Relaxed surfaces of Nb4GaC2 (P63/mmc)

Miller indices refer to the conventional cell with roughly a = 3.1 Å, c = 23.3 Å. A slab's termination, or an adsorbate's site, needn't be the most stable one. Unless it was free, the lattice is the bulk crystal's, which may come from another functional.

A (0001) slab (4 C, 2 Ga and 8 Nb atoms), relaxed in RPBE with the first 7 atoms held:
14
Lattice="3.1527 0 0 -1.5764 2.7303 0 0 0 36.3646" pbc="T T F"
Ga 0 1.82 6.132
Nb 1.576 0.91 8.357
C 0 0 9.601
Nb 0 1.82 10.824
Nb 1.576 0.91 13.355
C 0 0 14.58
Nb 0 1.82 15.826
Ga 1.576 0.91 18.039
Nb 0 1.82 20.254
C 0 0 21.5
Nb 1.576 0.91 22.722
Nb 0 1.82 25.265
C 0 0 26.508
Nb 1.576 0.91 27.709

A (0001) slab with O added as an adsorbate (16 C, 8 Ga, 32 Nb and 1 O atoms), relaxed in RPBE with the first 28 atoms held:
57
Lattice="6.3055 0 0 -3.1527 5.4607 0 0 0 36.3646" pbc="T T F"
Ga 0 1.82 6.132
Ga 3.153 1.82 6.132
Ga -1.576 4.551 6.132
Ga 1.576 4.551 6.132
Nb 1.576 0.91 8.357
Nb 4.729 0.91 8.357
Nb 0 3.64 8.357
Nb 3.153 3.64 8.357
C 0 0 9.601
C 3.153 0 9.601
C -1.576 2.73 9.601
C 1.576 2.73 9.601
Nb 0 1.82 10.824
Nb 3.153 1.82 10.824
Nb -1.576 4.551 10.824
Nb 1.576 4.551 10.824
Nb 1.576 0.91 13.355
Nb 4.729 0.91 13.355
Nb 0 3.64 13.355
Nb 3.153 3.64 13.355
C 0 0 14.58
C 3.153 0 14.58
C -1.576 2.73 14.58
C 1.576 2.73 14.58
Nb 0 1.82 15.826
Nb 3.153 1.82 15.826
Nb -1.576 4.551 15.826
Nb 1.576 4.551 15.826
Ga 1.575 0.909 18.037
Ga 4.731 0.909 18.037
Ga 0 3.64 18.036
Ga 3.153 3.642 18.037
Nb 0 1.821 20.255
Nb 3.153 1.82 20.251
Nb -1.576 4.55 20.255
Nb 1.576 4.55 20.255
C 0 0 21.495
C 3.153 0.003 21.494
C 1.579 2.729 21.494
C 4.727 2.729 21.494
Nb 1.577 0.91 22.715
Nb 4.729 0.91 22.715
Nb 0 3.64 22.711
Nb 3.153 3.64 22.715
Nb 0 1.811 25.249
Nb -1.585 4.555 25.249
Nb 1.585 4.555 25.249
Nb 3.153 1.82 25.252
C 0 0 26.461
C 3.153 0.003 26.468
C 1.579 2.729 26.468
C 4.727 2.729 26.468
Nb 0 3.64 27.603
Nb 1.614 0.932 27.721
Nb 4.691 0.932 27.721
Nb 3.153 3.596 27.721
O 3.153 1.82 28.861

A (0001) slab with O added as an adsorbate (16 C, 8 Ga, 32 Nb and 1 O atoms), relaxed in RPBE with the first 28 atoms held:
57
Lattice="6.3055 0 0 -3.1527 5.4607 0 0 0 36.3646" pbc="T T F"
Ga 0 1.82 6.132
Ga 3.153 1.82 6.132
Ga -1.576 4.551 6.132
Ga 1.576 4.551 6.132
Nb 1.576 0.91 8.357
Nb 4.729 0.91 8.357
Nb 0 3.64 8.357
Nb 3.153 3.64 8.357
C 0 0 9.601
C 3.153 0 9.601
C -1.576 2.73 9.601
C 1.576 2.73 9.601
Nb 0 1.82 10.824
Nb 3.153 1.82 10.824
Nb -1.576 4.551 10.824
Nb 1.576 4.551 10.824
Nb 1.576 0.91 13.355
Nb 4.729 0.91 13.355
Nb 0 3.64 13.355
Nb 3.153 3.64 13.355
C 0 0 14.58
C 3.153 0 14.58
C -1.576 2.73 14.58
C 1.576 2.73 14.58
Nb 0 1.82 15.826
Nb 3.153 1.82 15.826
Nb -1.576 4.551 15.826
Nb 1.576 4.551 15.826
Ga 1.578 0.911 18.038
Ga 4.727 0.911 18.038
Ga 0 3.64 18.039
Ga 3.153 3.639 18.038
Nb 0 1.82 20.254
Nb 3.153 1.82 20.253
Nb -1.577 4.551 20.254
Nb 1.577 4.551 20.254
C 0 0 21.496
C 3.153 0 21.492
C -1.577 2.73 21.492
C 1.577 2.73 21.492
Nb 1.577 0.91 22.715
Nb 4.729 0.91 22.715
Nb 0 3.64 22.714
Nb 3.153 3.64 22.715
Nb 0 1.84 25.234
Nb -1.559 4.541 25.234
Nb 1.559 4.541 25.234
Nb 3.153 1.82 25.277
C 0 0 26.351
C -1.573 2.732 26.506
C 1.573 2.732 26.506
C 0 5.457 26.506
Nb 1.52 0.877 27.721
Nb 4.786 0.877 27.721
Nb 0 3.64 27.671
Nb 3.153 3.706 27.721
O 0 0 28.909
